Relaxed structures: TiNbAl

In TiNbAl, every Ti atom was replaced by Mn or Zr. Each began in the structure of TiNbAl, and the atoms and the lattice relaxed within its symmetry.

TiNbAl (P63/mmc), relaxed in WC (Quantum ESPRESSO):
{"group": "P6_3/mmc", "cell": {"a": 4.587, "c": 5.41}, "sites": [["Al", "2d", "1/3", "2/3", 0.75], ["Nb", "2a", 0, 0, 0], ["Ti", "2c", "1/3", "2/3", 0.25]]}

TiNbAl (P63/mmc), relaxed in TM (VASP):
{"group": "P6_3/mmc", "cell": {"a": 4.591, "c": 5.435}, "sites": [["Al", "2d", "1/3", "2/3", 0.75], ["Nb", "2a", 0, 0, 0], ["Ti", "2c", "1/3", "2/3", 0.25]]}

TiNbAl (P63/mmc), relaxed in SCAN (GPAW):
{"group": "P6_3/mmc", "cell": {"a": 4.606, "c": 5.423}, "sites": [["Al", "2d", "1/3", "2/3", 0.75], ["Nb", "2a", 0, 0, 0], ["Ti", "2c", "1/3", "2/3", 0.25]]}

TiNbAl (P63/mmc), relaxed in HSEsol (our DFT code):
{"group": "P6_3/mmc", "cell": {"a": 4.562, "c": 5.393}, "sites": [["Al", "2d", "1/3", "2/3", 0.75], ["Nb", "2a", 0, 0, 0], ["Ti", "2c", "1/3", "2/3", 0.25]]}

MnNbAl (P63/mmc), spin-polarized, relaxed in r2SCAN (our DFT code):
{"group": "P6_3/mmc", "cell": {"a": 4.472, "c": 5.433}, "sites": [["Al", "2d", "1/3", "2/3", 0.75], ["Mn", "2c", "1/3", "2/3", 0.25], ["Nb", "2a", 0, 0, 0]]}

MnNbAl (P63/mmc), spin-polarized, relaxed in TM (VASP):
{"group": "P6_3/mmc", "cell": {"a": 4.417, "c": 5.317}, "sites": [["Al", "2d", "1/3", "2/3", 0.75], ["Mn", "2c", "1/3", "2/3", 0.25], ["Nb", "2a", 0, 0, 0]]}

MnNbAl (P63/mmc), spin-polarized, relaxed in HSEsol (our DFT code):
{"group": "P6_3/mmc", "cell": {"a": 4.477, "c": 5.46}, "sites": [["Al", "2d", "1/3", "2/3", 0.75], ["Mn", "2c", "1/3", "2/3", 0.25], ["Nb", "2a", 0, 0, 0]]}

MnNbAl (P63/mmc), spin-polarized, relaxed in HSE06 (our DFT code):
{"group": "P6_3/mmc", "cell": {"a": 4.517, "c": 5.528}, "sites": [["Al", "2d", "1/3", "2/3", 0.75], ["Mn", "2c", "1/3", "2/3", 0.25], ["Nb", "2a", 0, 0, 0]]}

ZrNbAl (P63/mmc), relaxed in PBEsol (our DFT code):
{"group": "P6_3/mmc", "cell": {"a": 4.772, "c": 5.565}, "sites": [["Al", "2d", "1/3", "2/3", 0.75], ["Nb", "2a", 0, 0, 0], ["Zr", "2c", "1/3", "2/3", 0.25]]}

ZrNbAl (P63/mmc), relaxed in WC (Quantum ESPRESSO):
{"group": "P6_3/mmc", "cell": {"a": 4.782, "c": 5.575}, "sites": [["Al", "2d", "1/3", "2/3", 0.75], ["Nb", "2a", 0, 0, 0], ["Zr", "2c", "1/3", "2/3", 0.25]]}

ZrNbAl (P63/mmc), relaxed in TM (VASP):
{"group": "P6_3/mmc", "cell": {"a": 4.788, "c": 5.598}, "sites": [["Al", "2d", "1/3", "2/3", 0.75], ["Nb", "2a", 0, 0, 0], ["Zr", "2c", "1/3", "2/3", 0.25]]}

ZrNbAl (P63/mmc), relaxed in SCAN (GPAW):
{"group": "P6_3/mmc", "cell": {"a": 4.808, "c": 5.591}, "sites": [["Al", "2d", "1/3", "2/3", 0.75], ["Nb", "2a", 0, 0, 0], ["Zr", "2c", "1/3", "2/3", 0.25]]}

ZrNbAl (P63/mmc), relaxed in HSEsol (our DFT code):
{"group": "P6_3/mmc", "cell": {"a": 4.767, "c": 5.559}, "sites": [["Al", "2d", "1/3", "2/3", 0.75], ["Nb", "2a", 0, 0, 0], ["Zr", "2c", "1/3", "2/3", 0.25]]}

ZrNbAl (P63/mmc), relaxed in HSE06 (our DFT code):
{"group": "P6_3/mmc", "cell": {"a": 4.797, "c": 5.598}, "sites": [["Al", "2d", "1/3", "2/3", 0.75], ["Nb", "2a", 0, 0, 0], ["Zr", "2c", "1/3", "2/3", 0.25]]}

MnNbAl (P63/mmc), held on the lattice of TiNbAl, spin-polarized, relaxed in r2SCAN (our DFT code):
{"group": "P6_3/mmc", "cell": {"a": 4.608, "c": 5.447}, "sites": [["Al", "2d", "1/3", "2/3", 0.75], ["Mn", "2c", "1/3", "2/3", 0.25], ["Nb", "2a", 0, 0, 0]]}

MnNbAl (P63/mmc), held on the lattice of TiNbAl, spin-polarized, relaxed in PBEsol (our DFT code):
{"group": "P6_3/mmc", "cell": {"a": 4.578, "c": 5.402}, "sites": [["Al", "2d", "1/3", "2/3", 0.75], ["Mn", "2c", "1/3", "2/3", 0.25], ["Nb", "2a", 0, 0, 0]]}

MnNbAl (P63/mmc), held on the lattice of TiNbAl, spin-polarized, relaxed in TM (VASP):
{"group": "P6_3/mmc", "cell": {"a": 4.591, "c": 5.434}, "sites": [["Al", "2d", "1/3", "2/3", 0.75], ["Mn", "2c", "1/3", "2/3", 0.25], ["Nb", "2a", 0, 0, 0]]}

MnNbAl (P63/mmc), held on the lattice of TiNbAl, spin-polarized, relaxed in HSEsol (our DFT code):
{"group": "P6_3/mmc", "cell": {"a": 4.563, "c": 5.391}, "sites": [["Al", "2d", "1/3", "2/3", 0.75], ["Mn", "2c", "1/3", "2/3", 0.25], ["Nb", "2a", 0, 0, 0]]}

MnNbAl (P63/mmc), held on the lattice of TiNbAl, spin-polarized, relaxed in HSE06 (our DFT code):
{"group": "P6_3/mmc", "cell": {"a": 4.591, "c": 5.433}, "sites": [["Al", "2d", "1/3", "2/3", 0.75], ["Mn", "2c", "1/3", "2/3", 0.25], ["Nb", "2a", 0, 0, 0]]}
